Relaxed point defects in Cd3AsI2Br (Pm)

Each is one defect in a periodic cell, named by the atoms that it adds and removes. Nearby atoms may have rearranged, and its site needn't be the most stable one. Unless it was free, the lattice is the bulk crystal's, which may come from another functional.

One I vacancy (As8Br8Cd24I15, charge -1), relaxed in r2SCAN+rVV10:
55
Lattice="-7.121 9.0631 -7.6217 -7.121 -9.0631 -7.6217 -7.356 9.0631 7.6441" pbc="T T T"
Cd -13.957 2.266 -12.028
As -13.455 0.251 -10.272
As -13.462 4.281 -10.269
Cd -10.955 0.046 -9.743
Cd -10.962 4.482 -9.741
Cd -14.36 0.181 -7.869
Cd -14.363 4.354 -7.865
Cd -7.183 -0.031 -7.653
Cd -7.186 4.569 -7.657
Cd -14.329 8.909 -7.502
Br -9.836 0.041 -7.33
Br -9.837 4.483 -7.33
Br -16.946 4.404 -7.219
Cd -7.033 -8.287 -7.051
Cd -7.034 -5.306 -7.053
Br -9.716 -4.663 -7.052
Br -9.715 9.19 -7.054
Br -16.93 9.013 -6.976
I -6.26 -2.372 -6.147
I -13.294 2.266 -6.069
I -6.249 6.902 -6.15
I -6.286 2.27 -6.032
I -13.464 6.537 -6.024
I -17.094 11.329 -3.639
I -9.862 11.33 -3.487
I -17.09 6.735 -3.401
Cd -6.774 -2.325 -3.261
I -9.853 -2.176 -3.301
I -9.852 6.709 -3.307
Cd -6.774 6.858 -3.264
Cd -14.169 11.332 -3.343
Cd -14.035 2.265 -3.221
I -9.863 2.266 -3.246
Cd -6.886 2.27 -3.097
Cd -14.152 6.637 -2.952
As -13.512 9.051 -2.349
As -13.511 13.612 -2.349
As -6.208 -0.05 -2.223
As -6.205 4.587 -2.218
Cd -10.984 9.089 -1.981
Cd -10.983 13.571 -1.978
Cd -3.679 0.047 -1.821
As -13.579 0.143 -1.847
As -13.579 4.389 -1.848
Cd -3.675 4.483 -1.822
Cd -11.032 0 -1.721
Cd -11.031 4.535 -1.723
Cd -7.205 4.689 0.125
Br -9.822 9.193 0.399
Br -9.807 4.588 0.644
I -6.166 2.266 1.488
I -6.336 7.063 1.601
I -9.974 6.857 4.222
I -9.94 11.329 4.205
Cd -7.032 6.961 4.661
